Monoclinic GdIn4 from first principles

This crystal was modelled from YGa4 (P21/m; itself a constructed crystal) by replacing Ga by In, then replacing Y by Gd.

How was it computed?
PBEsol: plane-wave DFT (our DFT code), gave the structure
HSE06: hybrid DFT (our DFT code), at the PBEsol geometry

Computing times, on virtual CPUs of a shared AMD EPYC server
Method | k-points | One run
PBEsol (our DFT code) | 8×7×3 | 72 s on 2 CPUs
r2SCAN (VASP) | 8×7×3 | not given
HSE06 (our DFT code) | 8×7×3 | 2.3 min on 16 CPUs
HSEsol (our DFT code) | 8×7×3 | 2.7 min on 16 CPUs
One run is the wall time to compute the 10-atom cell from scratch, at fixed geometry with those k-points, plus any analysis of its bands, orbitals and charges, which differs between methods.

The relaxed crystal lies within 0.1 Å of the higher symmetry Cmcm. In a test of crystals so near a higher symmetry, about one in twenty had stopped over 1 meV per atom short of its minimum. PBEsol: Without U the 4f levels lie too near the Fermi level. HSE06: An open 4f shell can settle in one of several states, which need not be the lowest. HSE06 tends to make a metal's bands too wide and its moments too large, so a GGA is often nearer to measurement. Bulk GdIn4 was computed with parallel spins. At its relaxed geometry under PBEsol, the lower of two antiparallel starts ends within 15 meV per magnetic atom, so the true order is left open.

Where are the atoms?
The crystal is monoclinic (P21/m). Its primitive cell in POSCAR format:
GdIn4
1.0
4.4909 0 0.0015
0 4.535 0
-2.2262 0 12.0157
In Gd
8 2
Direct
0.158 0.25 0.8155
0.842 0.75 0.1845
0.7507 0.25 0.0011
0.2493 0.75 0.9989
0.9527 0.25 0.4055
0.0473 0.75 0.5945
0.5502 0.25 0.598
0.4498 0.75 0.402
0.3537 0.25 0.2081
0.6463 0.75 0.7919

What does the calculation predict?
Property | PBEsol | HSE06
Formation energy (eV/atom) | −0.348 | n/a
Spin moment per atom (μB) | 1.42 | 1.46
Volume per atom (Å³) | 24.47 | n/a
Bulk modulus (GPa) | 56 | n/a

It has no band gap in PBEsol, and the states at the Fermi level are mainly In p and Gd f. It has none in HSE06 or HSEsol either.

What is known of its stability?
At 0 K, PBEsol finds no imaginary vibration at the zone centre.